Relaxed crystal structures

Rb7V2F11 (Cmmm), relaxed in r2SCAN+U:
{"group": "Cmmm", "cell": {"a": 4.15, "b": 46.213, "c": 4.058}, "sites": [["Rb", "2a", 0, 0, 0], ["F", "2c", 0.5, 0, 0.5], ["F", "4i", 0, 0.0603, 0], ["Rb", "4j", 0, 0.4397, 0.5], ["Rb", "4i", 0, 0.1204, 0], ["F", "4j", 0, 0.3794, 0.5], ["F", "4i", 0, 0.1805, 0], ["Rb", "4j", 0, 0.3181, 0.5], ["V", "4i", 0, 0.2255, 0], ["F", "4j", 0, 0.2236, 0.5], ["F", "4i", 0, 0.2719, 0]]}

Cs2VF4 (I4/mmm), relaxed in PBEsol:
{"group": "I4/mmm", "cell": {"a": 4.226, "c": 14.587}, "sites": [["V", "2a", 0, 0, 0], ["Cs", "4e", 0, 0, 0.3522], ["F", "4c", 0, 0.5, 0], ["F", "4e", 0, 0, 0.1411]]}
